Relaxed structures: I4/mmm CsAuCl3(001) on I-4 Cu2ZnSnS4(001)

1 cell of CsAuCl3(001) on 2 of Cu2ZnSnS4(001), with [100] along [110]; the film is strained by +4.2% and +4.2% in the plane and −1.1% along its normal. The learned potential PET-MAD placed the film on the substrate, for up to three pairs of terminations. DFT then relaxed up to 6 Å on each side of the interface, with the rest of the substrate held and the rest of the film rigid, and the same atoms of each slab alone.

The interface (10 Au, 30 Cl, 10 Cs, 20 Cu, 40 S, 10 Sn and 10 Zn atoms), relaxed in r2SCAN+rVV10:
130
Lattice="5.3958 5.3958 0 -5.3958 5.3958 0 0 0 67.2" pbc="T T F"
Sn -2.011 4.812 6.98
Cu -0.123 2.827 7.899
S 1.45 4.235 8.098
S 3.944 6.588 8.099
S -4.053 4.078 8.2
S -1.204 6.821 8.181
Zn 2.673 2.724 9.27
Cu 0.039 0.102 9.37
Cu -0.026 5.345 9.432
Zn 2.616 7.963 9.355
S 4.023 4.155 10.715
S -1.45 4.073 10.785
S 1.371 6.588 10.805
S -3.949 6.685 10.77
Sn 0.007 2.693 12.112
Cu 2.738 5.356 12.148
Sn -0.009 8.102 12.095
Cu -2.689 5.389 12.154
S -3.968 4.091 13.546
S 1.427 4.091 13.546
S -1.427 6.701 13.546
S 3.968 6.701 13.546
Zn 0 0 14.846
Cu -2.698 2.698 14.846
Cu 2.698 2.698 14.846
Zn 0 5.396 14.846
S 1.305 1.427 16.146
S -1.305 3.968 16.146
S 1.305 6.823 16.146
S -1.305 9.364 16.146
Cu 0 2.698 17.538
Sn -2.698 5.396 17.538
Sn 2.698 5.396 17.538
Cu 0 8.094 17.538
S -1.27 1.393 18.93
S 1.27 4.003 18.93
S -1.27 6.789 18.93
S 1.27 9.399 18.93
Cu 0 0 20.23
Zn -2.698 2.698 20.23
Zn 2.698 2.698 20.23
Cu 0 5.396 20.23
S -1.393 4.125 21.53
S 4.003 4.125 21.53
S -4.003 6.666 21.53
S 1.393 6.666 21.53
Sn 0 2.698 22.922
Cu -2.698 5.396 22.922
Cu 2.698 5.396 22.922
Sn 0 8.094 22.922
S -3.968 4.091 24.315
S 1.427 4.091 24.315
S -1.427 6.701 24.315
S 3.968 6.701 24.315
Zn 0 0 25.615
Cu -2.698 2.698 25.615
Cu 2.698 2.698 25.615
Zn 0 5.396 25.615
S 1.305 1.427 26.915
S -1.305 3.968 26.915
S 1.305 6.823 26.915
S -1.305 9.364 26.915
Cu 0.004 2.701 28.202
Sn 2.686 5.388 28.281
Sn -2.702 5.389 28.41
Cu 0.025 8.115 28.351
S -1.214 1.386 29.55
S 1.201 4.008 29.572
S -1.224 6.839 29.797
S 1.259 9.341 29.855
Zn 2.636 2.833 30.972
Cu 5.239 5.371 31.014
Zn 2.796 7.906 31.014
Cu 0.053 5.365 31.083
S 1.238 1.434 32.236
S -1.278 3.893 32.326
S 3.459 4.649 32.289
S 1.898 6.134 32.288
Cu -2.245 5.825 32.587
Sn 0.812 3.462 33.807
Cl -1.146 6.976 34.254
Cs 1.117 9.312 34.442
Cl 0.813 1.368 36.321
Cl -1.517 3.687 36.46
Au 3.847 6.713 36.495
Au -1.451 6.759 36.523
Cl 3.845 4.358 36.613
Cl 1.506 6.691 36.682
Cl -1.709 6.599 38.787
Cs 1.156 3.992 39.174
Cs 1.147 9.364 39.269
Cl 3.893 6.704 39.542
Cl -1.521 4.34 41.836
Cl -3.867 6.72 41.83
Au -1.508 6.702 41.831
Cl 0.855 6.686 41.83
Au 3.888 6.702 41.831
Cl -1.491 9.065 41.837
Cl 3.888 6.702 44.122
Cs 1.188 4.002 44.496
Cs 1.188 9.399 44.494
Cl -1.502 6.704 44.872
Cl 0.855 1.29 47.16
Cl -1.491 3.67 47.167
Cl 3.875 4.34 47.166
Au -1.508 6.702 47.162
Cl 1.528 6.72 47.16
Au 3.888 6.702 47.161
Cl -1.508 6.702 49.452
Cs 1.188 4.003 49.824
Cs 1.188 9.397 49.826
Cl 3.893 6.704 50.202
Cl -1.521 4.34 52.497
Cl -3.867 6.72 52.49
Au -1.508 6.702 52.491
Cl 0.855 6.686 52.49
Au 3.888 6.702 52.492
Cl -1.491 9.065 52.497
Cl 3.888 6.702 54.782
Cs 1.192 9.4 55.085
Cs 1.194 4.002 55.191
Cl -1.488 6.716 55.655
Cl 0.849 1.302 57.791
Cl -1.504 3.662 57.796
Cl 3.898 4.355 57.805
Cl 1.543 6.713 57.798
Au 3.893 6.706 57.815
Au -1.498 6.713 57.958
Cs 1.195 9.405 59.931
Cl -1.5 6.706 60.259

The strained slab of I4/mmm CsAuCl3(001) alone (10 Au, 30 Cl and 10 Cs atoms), relaxed in r2SCAN+rVV10:
50
Lattice="5.3958 5.3958 0 -5.3958 5.3958 0 0 0 40.32" pbc="T T F"
Cl -1.529 6.682 7.083
Cs 1.162 9.382 7.404
Au -1.53 6.681 9.373
Cl 0.807 1.288 9.544
Cl -1.533 3.627 9.54
Cl 3.865 4.346 9.549
Cl 1.526 6.685 9.543
Au 3.864 6.684 9.537
Cl -1.53 6.679 11.673
Cs 1.165 3.989 12.124
Cs 1.165 9.383 12.234
Cl 3.868 6.689 12.541
Cl -1.546 4.324 14.835
Cl -3.893 6.705 14.829
Au -1.533 6.686 14.83
Cl 0.83 6.671 14.829
Au 3.863 6.687 14.831
Cl -1.516 9.05 14.836
Cl 3.863 6.686 17.121
Cs 1.162 3.986 17.495
Cs 1.163 9.383 17.493
Cl -1.528 6.689 17.871
Cl 0.83 1.275 20.159
Cl -1.516 3.654 20.166
Cl 3.85 4.324 20.166
Au -1.533 6.687 20.161
Cl 1.503 6.705 20.159
Au 3.862 6.686 20.16
Cl -1.533 6.686 22.451
Cs 1.163 3.988 22.824
Cs 1.162 9.382 22.825
Cl 3.868 6.689 23.201
Cl -1.546 4.324 25.496
Cl -3.893 6.705 25.489
Au -1.533 6.686 25.49
Cl 0.83 6.671 25.489
Au 3.863 6.687 25.491
Cl -1.516 9.05 25.496
Cl 3.863 6.686 27.781
Cs 1.167 9.385 28.084
Cs 1.168 3.986 28.19
Cl -1.513 6.701 28.654
Cl 0.824 1.287 30.79
Cl -1.53 3.647 30.795
Cl 3.873 4.34 30.804
Cl 1.517 6.698 30.797
Au 3.868 6.691 30.814
Au -1.524 6.698 30.957
Cs 1.17 9.39 32.93
Cl -1.526 6.691 33.258

The interface (10 Au, 30 Cl, 10 Cs, 20 Cu, 40 S, 10 Sn and 10 Zn atoms), relaxed in r2SCAN+rVV10:
130
Lattice="5.3958 5.3958 0 -5.3958 5.3958 0 0 0 67.2" pbc="T T F"
Cu 2.668 2.717 6.817
Zn 0.033 10.752 6.989
S -1.291 3.991 7.377
S 1.276 6.786 7.372
S 1.306 1.464 7.772
S -1.312 9.31 7.768
Cu -0.228 2.874 8.989
Sn -2.445 5.202 8.964
Sn 2.458 5.595 8.955
Cu 0.237 7.917 8.986
S -1.304 1.371 10.361
S 1.247 4.002 10.358
S -1.238 6.794 10.364
S 1.303 9.428 10.357
Zn 2.698 2.699 11.638
Cu 5.391 5.397 11.65
Zn -2.701 2.701 11.667
Cu 0.001 5.392 11.681
S -1.393 4.125 12.957
S 4.003 4.125 12.957
S -4.003 6.666 12.957
S 1.393 6.666 12.957
Sn 0 2.698 14.35
Cu -2.698 5.396 14.35
Cu 2.698 5.396 14.35
Sn 0 8.094 14.35
S -3.968 4.091 15.742
S 1.427 4.091 15.742
S -1.427 6.701 15.742
S 3.968 6.701 15.742
Zn 0 0 17.042
Cu -2.698 2.698 17.042
Cu 2.698 2.698 17.042
Zn 0 5.396 17.042
S 1.305 1.427 18.342
S -1.305 3.968 18.342
S 1.305 6.823 18.342
S -1.305 9.364 18.342
Cu 0 2.698 19.734
Sn -2.698 5.396 19.734
Sn 2.698 5.396 19.734
Cu 0 8.094 19.734
S -1.27 1.393 21.126
S 1.27 4.003 21.126
S -1.27 6.789 21.126
S 1.27 9.399 21.126
Cu 0 0 22.426
Zn -2.698 2.698 22.426
Zn 2.698 2.698 22.426
Cu 0 5.396 22.426
S -1.393 4.125 23.726
S 4.003 4.125 23.726
S -4.003 6.666 23.726
S 1.393 6.666 23.726
Sn 0 2.698 25.119
Cu -2.698 5.396 25.119
Cu 2.698 5.396 25.119
Sn 0 8.094 25.119
S -3.968 4.091 26.511
S 1.427 4.091 26.511
S -1.427 6.701 26.511
S 3.968 6.701 26.511
Zn -5.394 5.395 27.816
Zn -0.003 5.396 27.834
Cu -2.694 8.095 27.806
Cu 2.694 8.092 27.818
S 1.257 1.479 29.088
S -1.35 3.997 29.127
S 1.342 6.797 29.129
S -1.241 9.3 29.093
Cu 0.003 2.796 30.537
Sn 2.733 5.294 30.491
Sn -2.721 5.496 30.505
Cu 0.023 8.007 30.587
S -1.235 1.349 31.871
S 1.165 9.569 31.896
S 1.466 3.845 31.956
S -1.452 6.91 31.98
Cu 0.038 5.407 32.139
Zn 2.429 7.913 32.596
Cl 1.29 6.812 34.323
Cs 4.104 4.21 34.49
Cl -0.83 1.633 36.534
Au 1.512 1.621 36.618
Cl -3.875 4.675 36.559
Au 1.549 7.058 36.613
Cl 1.499 3.965 36.74
Cl -1.542 7.006 36.756
Cl 1.631 7.123 38.89
Cs -1.17 4.335 39.279
Cs 4.216 4.334 39.367
Cl 1.492 1.618 39.662
Cl -1.539 1.634 41.95
Cl -0.866 6.996 41.95
Au 1.497 1.616 41.952
Cl -3.916 3.979 41.957
Cl 1.51 4.649 41.956
Au 1.497 7.012 41.951
Cl 1.497 1.616 44.242
Cs -1.198 4.311 44.616
Cs 4.197 4.313 44.614
Cl 1.492 7.014 44.992
Cl -0.866 1.6 47.28
Au 1.497 1.616 47.281
Cl 1.48 3.979 47.287
Cl -3.886 4.65 47.287
Cl -1.539 7.03 47.28
Au 1.497 7.012 47.282
Cl 1.497 7.012 49.572
Cs -1.199 4.313 49.945
Cs 4.197 4.311 49.946
Cl 1.492 1.618 50.322
Cl -1.539 1.634 52.61
Au 1.497 1.616 52.612
Cl -3.916 3.979 52.617
Cl 1.51 4.649 52.617
Cl -0.866 6.996 52.61
Au 1.497 7.012 52.611
Cl 1.497 1.616 54.902
Cs 4.193 4.314 55.205
Cs -1.204 4.311 55.311
Cl 1.477 7.026 55.775
Cl -0.86 1.612 57.911
Au 1.492 1.62 57.935
Cl 1.494 3.972 57.916
Cl -3.909 4.665 57.925
Cl -1.553 7.023 57.918
Au 1.488 7.023 58.079
Cs 4.19 4.319 60.051
Cl 1.49 7.016 60.379
